Crystal record: Rb5RhTeO2 (P4/mmm)

Rb5RhTeO2 was built from Rb5RhSeO2 (P4/mmm; itself a constructed crystal) by replacing Se by Te.

VASP relaxed the cell in r2SCAN, with PBE PAW potentials (O, Rb_sv, Rh_pv, Te), a 520 eV cutoff, Gaussian smearing of 0.02 eV. That geometry also served for the hybrid HSE06 (VASP). A copy was also relaxed with PBEsol (VASP).

Computing times, on virtual CPUs of a shared Intel Xeon server
Method | k-points | One run
r2SCAN (VASP) | 5×5×3 | 5.9 min on 2 CPUs
PBEsol (VASP) | 5×5×3 | 4 min on 2 CPUs
r2SCAN+SOC (VASP) | 5×5×3 | 3.9 min on 16 CPUs
HSE06 (VASP) | 3×3×2 | 3.3 min on 16 CPUs
DD-r2SCANH (VASP) | 3×3×2 | 4.2 min on 16 CPUs
One run is the wall time to compute the 9-atom cell from scratch, at fixed geometry with those k-points, plus any analysis of its bands, orbitals and charges, which differs between methods. One run of DD-r2SCANH (VASP) leaves out the run for its permittivity.

Spin-orbit coupling is left out of the properties listed below, though the crystal holds Te. Bulk Rb5RhTeO2 was computed with parallel spins. At its relaxed geometry under PBEsol, one antiparallel start ends within 15 meV per magnetic atom, so the true order is left open.

The crystal is tetragonal (P4/mmm). Its primitive cell in POSCAR format:
Rb5RhTeO2
1.0
5.706 0 0
0 5.706 0
0 0 9.3909
O Te Rb Rh
2 1 5 1
Direct
0 0 0.2996
0 0 0.7004
0.5 0.5 0
0 0 0
0 0.5 0.2728
0 0.5 0.7272
0.5 0 0.2728
0.5 0 0.7272
0 0 0.5

At 0 K, PBEsol finds no imaginary vibration at the zone centre.

Property | r2SCAN | HSE06 | PBEsol
Band gap (eV) | 1.54 | 2.47 | 0.90
Formation energy (eV/atom) | −1.152 | n/a | −0.960
Spin moment per atom (μB) | 0.22 | 0.22 | 0.22
Volume per atom (Å³) | 33.97 | n/a | 32.99
Bulk modulus (GPa) | 22 | n/a | 21

In r2SCAN the valence edge is mainly Rh d and O p. The hybrid DD-r2SCANH in the program VASP disagrees on the band gap, giving 3.43 eV. mBJ in the program VASP has no result, as it failed a test of convergence. PBEsol+DMFT in the program w2dynamics has no result, as its self-consistent loop didn't settle.